Relaxed structures: P6322 Ni3N(0001) on P63/mmc BN(0001)

4 cells of Ni3N(0001) on 13 of BN(0001), with [11-20] along [7-5-20]; the film is strained by −1.3% and −1.3% in the plane and +1.7% along its normal. The learned potential PET-MAD placed the film on the substrate, for up to three pairs of terminations. DFT then relaxed up to 6 Å on each side of the interface, with the rest of the substrate held and the rest of the film rigid, and the same atoms of each slab alone.

The interface (78 B, 102 N and 72 Ni atoms), relaxed in r2SCAN+rVV10:
252
Lattice="-2.5023 8.6682 0 -6.2557 -6.5011 0 0 0 44.8" pbc="T T F"
B -6.239 -5.056 7.024
N -6.239 -3.612 7.024
N -3.737 -3.611 7.024
B -4.988 -2.889 7.024
N -7.49 -1.444 7.024
N -4.988 -1.444 7.024
N -2.486 -1.444 7.024
B -6.239 -0.722 7.024
B -3.737 -0.722 7.024
B -1.234 -0.722 7.024
N -6.239 0.723 7.024
N -3.737 0.723 7.024
N -1.235 0.723 7.024
B -7.49 1.445 7.024
B -4.988 1.445 7.024
B -2.486 1.445 7.024
N -7.49 2.89 7.024
N -4.988 2.89 7.024
N -2.486 2.89 7.024
B -6.239 3.612 7.024
B -3.737 3.612 7.024
B -1.235 3.612 7.024
N -3.737 5.057 7.024
B -4.988 5.779 7.024
B -2.486 5.779 7.024
N -2.486 7.224 7.024
N -6.266 -5.066 10.347
B -6.265 -3.621 10.347
B -3.763 -3.621 10.347
N -5.014 -2.898 10.347
B -7.516 -1.454 10.347
B -5.014 -1.454 10.347
B -2.512 -1.454 10.347
N -6.266 -0.732 10.347
N -3.763 -0.732 10.347
N -1.261 -0.732 10.347
B -6.265 0.713 10.347
B -3.763 0.713 10.347
B -1.261 0.713 10.347
N -7.517 1.436 10.347
N -5.014 1.436 10.347
N -2.512 1.436 10.347
B -7.516 2.88 10.347
B -5.014 2.88 10.347
B -2.512 2.88 10.347
N -6.266 3.603 10.347
N -3.763 3.603 10.347
N -1.261 3.603 10.347
B -3.763 5.047 10.347
N -5.014 5.77 10.347
N -2.512 5.77 10.347
B -2.512 7.214 10.347
B -6.256 -5.056 13.716
N -6.256 -3.612 13.716
N -3.753 -3.612 13.716
B -5.005 -2.889 13.716
N -7.507 -1.445 13.716
N -5.005 -1.445 13.716
N -2.502 -1.445 13.716
B -6.256 -0.722 13.716
B -3.753 -0.722 13.716
B -1.251 -0.722 13.716
N -6.256 0.722 13.716
N -3.753 0.722 13.716
N -1.251 0.722 13.716
B -7.507 1.445 13.716
B -5.005 1.445 13.716
B -2.502 1.445 13.716
N -7.507 2.889 13.716
N -5.005 2.889 13.716
N -2.502 2.889 13.716
B -6.256 3.612 13.716
B -3.753 3.612 13.716
B -1.251 3.612 13.716
N -3.753 5.056 13.716
B -5.005 5.779 13.716
B -2.502 5.779 13.716
N -2.502 7.223 13.716
N -6.256 -5.056 16.951
B -6.256 -3.612 16.951
B -3.753 -3.612 16.951
N -5.005 -2.889 16.951
B -7.507 -1.445 16.951
B -5.005 -1.445 16.951
B -2.502 -1.445 16.951
N -6.256 -0.722 16.951
N -3.753 -0.722 16.951
N -1.251 -0.722 16.951
B -6.256 0.722 16.951
B -3.753 0.722 16.951
B -1.251 0.722 16.951
N -7.507 1.445 16.951
N -5.005 1.445 16.951
N -2.502 1.445 16.951
B -7.507 2.889 16.951
B -5.005 2.889 16.951
B -2.502 2.889 16.951
N -6.256 3.612 16.951
N -3.753 3.612 16.951
N -1.251 3.612 16.951
B -3.753 5.056 16.951
N -5.005 5.779 16.951
N -2.502 5.779 16.951
B -2.502 7.223 16.951
B -6.262 -5.026 20.169
N -6.262 -3.581 20.168
N -3.76 -3.581 20.171
B -5.011 -2.859 20.168
N -7.513 -1.414 20.171
N -5.011 -1.414 20.166
N -2.509 -1.414 20.171
B -6.262 -0.692 20.168
B -3.76 -0.692 20.168
B -1.258 -0.692 20.171
N -6.262 0.753 20.167
N -3.76 0.753 20.166
N -1.258 0.753 20.168
B -7.513 1.475 20.169
B -5.011 1.475 20.168
B -2.509 1.475 20.169
N -7.513 2.92 20.168
N -5.011 2.92 20.172
N -2.509 2.92 20.171
B -6.262 3.642 20.171
B -3.76 3.642 20.174
B -1.258 3.642 20.17
N -3.76 5.087 20.178
B -5.011 5.809 20.174
B -2.509 5.809 20.174
N -2.509 7.254 20.172
N -6.269 -5.005 23.35
B -6.269 -3.561 23.37
B -3.768 -3.562 23.393
N -5.018 -2.839 23.363
B -7.52 -1.393 23.397
B -5.019 -1.394 23.368
B -2.517 -1.393 23.396
N -6.269 -0.67 23.359
N -3.768 -0.672 23.358
N -1.266 -0.671 23.377
B -6.269 0.774 23.369
B -3.767 0.773 23.368
B -1.265 0.774 23.37
N -7.522 1.496 23.363
N -5.017 1.495 23.36
N -2.515 1.497 23.362
B -7.521 2.941 23.371
B -5.018 2.939 23.399
B -2.513 2.94 23.393
N -6.269 3.662 23.379
N -3.765 3.662 23.421
N -1.264 3.664 23.376
B -3.767 5.108 23.434
N -5.02 5.828 23.417
N -2.517 5.832 23.417
B -2.517 7.277 23.392
Ni -5.3 -3.912 26.509
Ni -7.05 -2.059 26.502
Ni -4.567 -1.467 26.511
Ni -2.165 -0.665 26.497
Ni -6.544 0.42 26.5
Ni -3.919 1.192 26.508
Ni -1.44 1.781 26.513
Ni -8.294 2.28 26.514
Ni -5.816 2.872 26.503
Ni -3.41 3.663 26.465
Ni -5.174 5.528 26.477
Ni -2.684 6.126 26.477
N -5.015 0.052 27.334
N -1.892 3.305 27.33
N -6.261 4.392 27.327
N -3.136 7.632 27.329
Ni -7.946 0.739 28.55
Ni -4.813 3.997 28.539
Ni -2.291 4.747 28.54
Ni -4.2 6.569 28.542
Ni -6.696 -3.592 28.555
Ni -4.159 -2.838 28.552
Ni -6.079 -1.014 28.552
Ni -3.564 -0.34 28.553
Ni -1.033 0.41 28.555
Ni -5.414 1.497 28.552
Ni -2.953 2.241 28.551
Ni -7.327 3.324 28.554
N -5.647 -2.477 29.589
N -2.518 0.775 29.589
N -6.9 1.858 29.588
N -3.771 5.109 29.586
Ni -5.25 -3.941 30.676
Ni -7.12 -2.095 30.669
Ni -4.581 -1.397 30.671
Ni -2.121 -0.692 30.673
Ni -6.501 0.394 30.674
Ni -3.99 1.156 30.671
Ni -1.454 1.854 30.672
Ni -8.369 2.239 30.672
Ni -5.831 2.939 30.668
Ni -3.373 3.645 30.672
Ni -5.241 5.489 30.669
Ni -2.705 6.188 30.668
N -5.024 0.051 31.737
N -1.897 3.302 31.737
N -6.276 4.385 31.737
N -3.148 7.636 31.737
Ni -6.686 -3.586 32.812
Ni -4.171 -2.819 32.812
Ni -6.093 -1.025 32.812
Ni -3.558 -0.335 32.812
Ni -1.043 0.432 32.812
Ni -7.937 0.748 32.812
Ni -5.422 1.515 32.812
Ni -2.965 2.226 32.812
Ni -7.344 3.309 32.812
Ni -4.809 3.999 32.812
Ni -2.295 4.766 32.812
Ni -4.216 6.56 32.812
N -5.651 -2.477 33.881
N -2.523 0.773 33.881
N -6.902 1.857 33.881
N -3.775 5.108 33.881
Ni -5.244 -3.947 34.943
Ni -7.128 -2.092 34.939
Ni -4.58 -1.389 34.94
Ni -2.116 -0.696 34.943
Ni -6.495 0.387 34.943
Ni -4 1.159 34.939
Ni -1.453 1.862 34.94
Ni -8.379 2.242 34.939
Ni -5.832 2.945 34.94
Ni -3.367 3.638 34.943
Ni -5.251 5.493 34.939
Ni -2.704 6.196 34.94
N -5.025 0.052 36.044
N -1.897 3.302 36.044
N -6.276 4.386 36.044
N -3.148 7.636 36.044
Ni -6.659 -3.565 37.102
Ni -4.2 -2.806 37.103
Ni -6.089 -1.061 37.099
Ni -3.531 -0.314 37.102
Ni -1.072 0.444 37.103
Ni -7.91 0.769 37.102
Ni -5.451 1.528 37.103
Ni -2.961 2.19 37.099
Ni -7.34 3.273 37.099
Ni -4.782 4.02 37.102
Ni -2.323 4.779 37.103
Ni -4.212 6.524 37.099
N -5.649 -2.477 38.027
N -2.521 0.774 38.027
N -6.9 1.858 38.027
N -3.772 5.108 38.027

The strained slab of P6322 Ni3N(0001) alone (24 N and 72 Ni atoms), relaxed in r2SCAN+rVV10:
96
Lattice="-2.5023 8.6682 0 -6.2557 -6.5011 0 0 0 25.6" pbc="T T F"
Ni -5.285 -3.928 7.027
Ni -7.043 -2.068 7.032
Ni -4.56 -1.474 7.035
Ni -2.156 -0.677 7.027
Ni -6.535 0.407 7.027
Ni -3.916 1.183 7.031
Ni -1.433 1.777 7.035
Ni -8.294 2.266 7.031
Ni -5.811 2.861 7.035
Ni -3.408 3.657 7.027
Ni -5.166 5.517 7.032
Ni -2.683 6.111 7.035
N -5.006 0.043 7.864
N -1.878 3.294 7.864
N -6.257 4.377 7.864
N -3.129 7.628 7.864
Ni -6.684 -3.599 9.087
Ni -4.152 -2.848 9.089
Ni -6.069 -1.023 9.089
Ni -3.556 -0.348 9.087
Ni -1.024 0.403 9.089
Ni -7.935 0.735 9.087
Ni -5.403 1.486 9.089
Ni -2.941 2.228 9.089
Ni -7.32 3.311 9.089
Ni -4.807 3.986 9.087
Ni -2.275 4.737 9.089
Ni -4.192 6.562 9.089
N -5.636 -2.486 10.127
N -2.509 0.765 10.127
N -6.888 1.848 10.127
N -3.76 5.099 10.127
Ni -5.237 -3.95 11.214
Ni -7.106 -2.105 11.211
Ni -4.569 -1.406 11.21
Ni -2.109 -0.699 11.214
Ni -6.488 0.384 11.214
Ni -3.978 1.146 11.211
Ni -1.442 1.844 11.21
Ni -8.357 2.23 11.211
Ni -5.82 2.928 11.21
Ni -3.36 3.635 11.214
Ni -5.229 5.48 11.211
Ni -2.693 6.178 11.21
N -5.011 0.041 12.277
N -1.883 3.292 12.277
N -6.262 4.375 12.277
N -3.134 7.626 12.277
Ni -6.672 -3.596 13.352
Ni -4.157 -2.829 13.352
Ni -6.079 -1.035 13.352
Ni -3.544 -0.345 13.352
Ni -1.03 0.422 13.352
Ni -7.923 0.738 13.352
Ni -5.409 1.505 13.352
Ni -2.951 2.216 13.352
Ni -7.33 3.299 13.352
Ni -4.796 3.989 13.352
Ni -2.281 4.756 13.352
Ni -4.202 6.55 13.352
N -5.638 -2.487 14.421
N -2.51 0.764 14.421
N -6.889 1.847 14.421
N -3.761 5.098 14.421
Ni -5.23 -3.957 15.482
Ni -7.114 -2.102 15.479
Ni -4.567 -1.399 15.479
Ni -2.102 -0.706 15.482
Ni -6.481 0.378 15.482
Ni -3.987 1.149 15.479
Ni -1.439 1.852 15.479
Ni -8.366 2.233 15.479
Ni -5.818 2.935 15.479
Ni -3.353 3.628 15.482
Ni -5.238 5.483 15.479
Ni -2.69 6.186 15.479
N -5.011 0.042 16.584
N -1.883 3.292 16.584
N -6.262 4.376 16.584
N -3.135 7.626 16.584
Ni -6.645 -3.575 17.642
Ni -4.186 -2.816 17.643
Ni -6.075 -1.071 17.639
Ni -3.517 -0.324 17.642
Ni -1.058 0.435 17.643
Ni -7.896 0.759 17.642
Ni -5.437 1.518 17.643
Ni -2.947 2.18 17.639
Ni -7.326 3.264 17.639
Ni -4.769 4.01 17.642
Ni -2.309 4.769 17.643
Ni -4.198 6.514 17.639
N -5.635 -2.486 18.567
N -2.507 0.764 18.567
N -6.886 1.848 18.567
N -3.758 5.098 18.567

The interface (78 B, 102 N and 72 Ni atoms), relaxed in r2SCAN+rVV10:
252
Lattice="-2.5023 8.6682 0 -6.2557 -6.5011 0 0 0 44.8" pbc="T T F"
B -6.239 -5.056 6.895
N -6.239 -3.612 6.894
N -3.737 -3.611 6.894
B -4.988 -2.889 6.895
N -7.49 -1.444 6.894
N -4.988 -1.444 6.894
N -2.486 -1.444 6.894
B -6.239 -0.722 6.895
B -3.737 -0.722 6.895
B -1.234 -0.722 6.895
N -6.239 0.723 6.894
N -3.737 0.723 6.894
N -1.235 0.723 6.894
B -7.49 1.445 6.895
B -4.988 1.445 6.895
B -2.486 1.445 6.895
N -7.49 2.89 6.894
N -4.988 2.89 6.894
N -2.486 2.89 6.894
B -6.239 3.612 6.895
B -3.737 3.612 6.895
B -1.235 3.612 6.895
N -3.737 5.057 6.894
B -4.988 5.779 6.895
B -2.486 5.779 6.895
N -2.486 7.224 6.894
N -6.266 -5.066 10.218
B -6.265 -3.621 10.218
B -3.763 -3.621 10.218
N -5.014 -2.898 10.218
B -7.516 -1.454 10.218
B -5.014 -1.454 10.218
B -2.512 -1.454 10.218
N -6.266 -0.732 10.218
N -3.763 -0.732 10.218
N -1.261 -0.732 10.218
B -6.265 0.713 10.218
B -3.763 0.713 10.218
B -1.261 0.713 10.218
N -7.517 1.436 10.218
N -5.014 1.436 10.218
N -2.512 1.436 10.218
B -7.516 2.88 10.218
B -5.014 2.88 10.218
B -2.512 2.88 10.218
N -6.266 3.603 10.218
N -3.763 3.603 10.218
N -1.261 3.603 10.218
B -3.763 5.047 10.218
N -5.014 5.77 10.218
N -2.512 5.77 10.218
B -2.512 7.214 10.218
B -6.256 -5.056 13.586
N -6.256 -3.612 13.586
N -3.753 -3.612 13.586
B -5.005 -2.889 13.586
N -7.507 -1.445 13.586
N -5.005 -1.445 13.586
N -2.502 -1.445 13.586
B -6.256 -0.722 13.586
B -3.753 -0.722 13.586
B -1.251 -0.722 13.586
N -6.256 0.722 13.586
N -3.753 0.722 13.586
N -1.251 0.722 13.586
B -7.507 1.445 13.586
B -5.005 1.445 13.586
B -2.502 1.445 13.586
N -7.507 2.889 13.586
N -5.005 2.889 13.586
N -2.502 2.889 13.586
B -6.256 3.612 13.586
B -3.753 3.612 13.586
B -1.251 3.612 13.586
N -3.753 5.056 13.586
B -5.005 5.779 13.586
B -2.502 5.779 13.586
N -2.502 7.223 13.586
N -6.256 -5.056 16.822
B -6.256 -3.612 16.822
B -3.753 -3.612 16.822
N -5.005 -2.889 16.822
B -7.507 -1.445 16.822
B -5.005 -1.445 16.822
B -2.502 -1.445 16.822
N -6.256 -0.722 16.822
N -3.753 -0.722 16.822
N -1.251 -0.722 16.822
B -6.256 0.722 16.822
B -3.753 0.722 16.822
B -1.251 0.722 16.822
N -7.507 1.445 16.822
N -5.005 1.445 16.822
N -2.502 1.445 16.822
B -7.507 2.889 16.822
B -5.005 2.889 16.822
B -2.502 2.889 16.822
N -6.256 3.612 16.822
N -3.753 3.612 16.822
N -1.251 3.612 16.822
B -3.753 5.056 16.822
N -5.005 5.779 16.822
N -2.502 5.779 16.822
B -2.502 7.223 16.822
B -6.26 -5.039 20.159
N -6.26 -3.595 20.159
N -3.758 -3.595 20.159
B -5.009 -2.872 20.159
N -7.511 -1.427 20.159
N -5.009 -1.427 20.159
N -2.507 -1.428 20.159
B -6.26 -0.705 20.159
B -3.758 -0.705 20.159
B -1.255 -0.705 20.16
N -6.26 0.739 20.159
N -3.758 0.739 20.159
N -1.255 0.739 20.159
B -7.511 1.462 20.159
B -5.009 1.462 20.16
B -2.507 1.462 20.159
N -7.511 2.907 20.159
N -5.009 2.907 20.159
N -2.506 2.906 20.159
B -6.26 3.629 20.16
B -3.758 3.629 20.16
B -1.255 3.629 20.159
N -3.758 5.074 20.159
B -5.009 5.796 20.159
B -2.507 5.796 20.159
N -2.506 7.241 20.159
N -6.28 -5.025 23.501
B -6.279 -3.58 23.485
B -3.778 -3.58 23.493
N -5.029 -2.857 23.474
B -7.53 -1.413 23.486
B -5.029 -1.413 23.485
B -2.526 -1.413 23.488
N -6.28 -0.691 23.479
N -3.777 -0.69 23.501
N -1.275 -0.691 23.457
B -6.279 0.753 23.494
B -3.777 0.755 23.495
B -1.275 0.754 23.489
N -7.53 1.476 23.502
N -5.027 1.477 23.479
N -2.526 1.477 23.501
B -7.53 2.921 23.497
B -5.028 2.921 23.479
B -2.526 2.922 23.492
N -6.279 3.643 23.483
N -3.778 3.644 23.479
N -1.274 3.643 23.478
B -3.777 5.088 23.494
N -5.029 5.811 23.501
N -2.526 5.811 23.5
B -2.526 7.256 23.488
N -4.445 -3.865 26.382
N -1.317 -0.617 26.386
N -5.699 0.466 26.38
N -2.565 3.715 26.382
Ni -5.89 -3.487 27.27
Ni -3.393 -2.804 27.266
Ni -5.308 -0.971 27.274
Ni -2.768 -0.238 27.264
Ni -0.265 0.449 27.264
Ni -7.145 0.846 27.266
Ni -4.65 1.528 27.267
Ni -2.178 2.276 27.273
Ni -6.556 3.364 27.271
Ni -4.012 4.094 27.267
Ni -1.518 4.778 27.269
Ni -3.428 6.609 27.271
N -3.821 -1.338 28.329
N -0.693 1.911 28.329
N -5.072 2.995 28.329
N -1.945 6.245 28.329
Ni -5.487 -4.989 29.413
Ni -4.888 -2.409 29.415
Ni -2.36 -1.737 29.413
Ni -6.739 -0.654 29.413
Ni -4.207 0.125 29.413
Ni -1.76 0.84 29.414
Ni -6.14 1.924 29.414
Ni -3.61 2.596 29.413
Ni -1.079 3.374 29.413
Ni -5.458 4.458 29.412
Ni -3.012 5.175 29.415
Ni -2.331 7.708 29.412
N -4.446 -3.872 30.472
N -1.318 -0.622 30.473
N -5.697 0.462 30.472
N -2.569 3.713 30.472
Ni -5.912 -3.486 31.544
Ni -3.382 -2.794 31.546
Ni -5.3 -0.999 31.546
Ni -2.784 -0.235 31.544
Ni -0.254 0.457 31.547
Ni -7.163 0.848 31.543
Ni -4.633 1.54 31.546
Ni -2.172 2.252 31.546
Ni -6.551 3.335 31.546
Ni -4.035 4.099 31.544
Ni -1.505 4.791 31.546
Ni -3.423 6.586 31.546
N -3.82 -1.341 32.615
N -0.692 1.91 32.615
N -5.071 2.993 32.615
N -1.943 6.244 32.615
Ni -5.481 -4.979 33.68
Ni -4.891 -2.416 33.679
Ni -2.353 -1.728 33.68
Ni -6.732 -0.645 33.68
Ni -4.216 0.125 33.677
Ni -1.763 0.834 33.679
Ni -6.142 1.918 33.679
Ni -3.604 2.606 33.68
Ni -1.089 3.376 33.677
Ni -5.468 4.459 33.677
Ni -3.014 5.168 33.679
Ni -2.34 7.71 33.677
N -4.446 -3.868 34.75
N -1.318 -0.618 34.75
N -5.697 0.466 34.75
N -2.569 3.716 34.75
Ni -5.917 -3.489 35.801
Ni -3.383 -2.783 35.801
Ni -5.285 -0.996 35.803
Ni -2.79 -0.239 35.801
Ni -0.255 0.468 35.801
Ni -7.169 0.845 35.801
Ni -4.634 1.551 35.801
Ni -2.157 2.254 35.803
Ni -6.536 3.338 35.803
Ni -4.041 4.096 35.801
Ni -1.506 4.802 35.801
Ni -3.408 6.588 35.803
N -3.82 -1.34 36.993
N -0.692 1.911 36.993
N -5.071 2.994 36.993
N -1.943 6.245 36.993
Ni -5.42 -4.98 37.854
Ni -4.918 -2.467 37.858
Ni -2.292 -1.729 37.854
Ni -6.671 -0.646 37.854
Ni -4.242 0.175 37.859
Ni -1.79 0.783 37.858
Ni -6.169 1.867 37.858
Ni -3.543 2.605 37.854
Ni -1.114 3.426 37.859
Ni -5.493 4.509 37.859
Ni -3.041 5.117 37.858
Ni -2.366 7.76 37.859

The strained slab of P6322 Ni3N(0001) alone (24 N and 72 Ni atoms), relaxed in r2SCAN+rVV10:
96
Lattice="-2.5023 8.6682 0 -6.2557 -6.5011 0 0 0 25.6" pbc="T T F"
N -4.444 -3.866 7.086
N -1.316 -0.616 7.086
N -5.695 0.467 7.086
N -2.567 3.718 7.086
Ni -5.887 -3.488 7.977
Ni -3.397 -2.806 7.977
Ni -5.307 -0.968 7.983
Ni -2.76 -0.237 7.977
Ni -0.269 0.445 7.977
Ni -7.139 0.846 7.977
Ni -4.649 1.528 7.977
Ni -2.179 2.283 7.983
Ni -6.558 3.366 7.983
Ni -4.011 4.096 7.977
Ni -1.521 4.778 7.977
Ni -3.43 6.617 7.982
N -3.821 -1.338 9.037
N -0.693 1.913 9.037
N -5.072 2.997 9.037
N -1.944 6.247 9.037
Ni -5.487 -4.987 10.121
Ni -4.888 -2.408 10.123
Ni -2.359 -1.736 10.121
Ni -6.738 -0.653 10.121
Ni -4.206 0.125 10.121
Ni -1.76 0.843 10.123
Ni -6.139 1.926 10.123
Ni -3.61 2.598 10.122
Ni -1.078 3.376 10.121
Ni -5.457 4.459 10.121
Ni -3.011 5.177 10.123
Ni -2.329 7.71 10.121
N -4.445 -3.871 11.18
N -1.317 -0.62 11.18
N -5.696 0.463 11.18
N -2.568 3.714 11.18
Ni -5.911 -3.484 12.251
Ni -3.381 -2.792 12.254
Ni -5.3 -0.997 12.253
Ni -2.783 -0.233 12.251
Ni -0.253 0.458 12.254
Ni -7.162 0.85 12.251
Ni -4.632 1.542 12.254
Ni -2.172 2.253 12.253
Ni -6.551 3.337 12.253
Ni -4.035 4.101 12.251
Ni -1.504 4.792 12.254
Ni -3.423 6.587 12.253
N -3.82 -1.339 13.323
N -0.692 1.912 13.323
N -5.071 2.995 13.323
N -1.943 6.246 13.323
Ni -5.48 -4.977 14.387
Ni -4.89 -2.414 14.387
Ni -2.352 -1.727 14.387
Ni -6.731 -0.643 14.387
Ni -4.216 0.127 14.385
Ni -1.762 0.836 14.387
Ni -6.141 1.92 14.387
Ni -3.603 2.608 14.387
Ni -1.088 3.378 14.385
Ni -5.467 4.461 14.385
Ni -3.014 5.17 14.387
Ni -2.339 7.712 14.385
N -4.446 -3.867 15.457
N -1.318 -0.616 15.457
N -5.697 0.468 15.457
N -2.569 3.718 15.457
Ni -5.917 -3.487 16.508
Ni -3.383 -2.781 16.508
Ni -5.285 -0.994 16.511
Ni -2.789 -0.237 16.508
Ni -0.255 0.47 16.508
Ni -7.168 0.847 16.508
Ni -4.634 1.553 16.508
Ni -2.157 2.256 16.511
Ni -6.536 3.34 16.511
Ni -4.04 4.098 16.508
Ni -1.506 4.804 16.508
Ni -3.408 6.59 16.511
N -3.819 -1.338 17.7
N -0.691 1.913 17.7
N -5.07 2.996 17.7
N -1.942 6.247 17.7
Ni -5.42 -4.978 18.561
Ni -4.918 -2.465 18.565
Ni -2.292 -1.727 18.561
Ni -6.671 -0.644 18.561
Ni -4.242 0.177 18.566
Ni -1.79 0.785 18.565
Ni -6.169 1.869 18.565
Ni -3.543 2.607 18.561
Ni -1.114 3.428 18.566
Ni -5.493 4.511 18.566
Ni -3.041 5.119 18.565
Ni -2.365 7.762 18.566
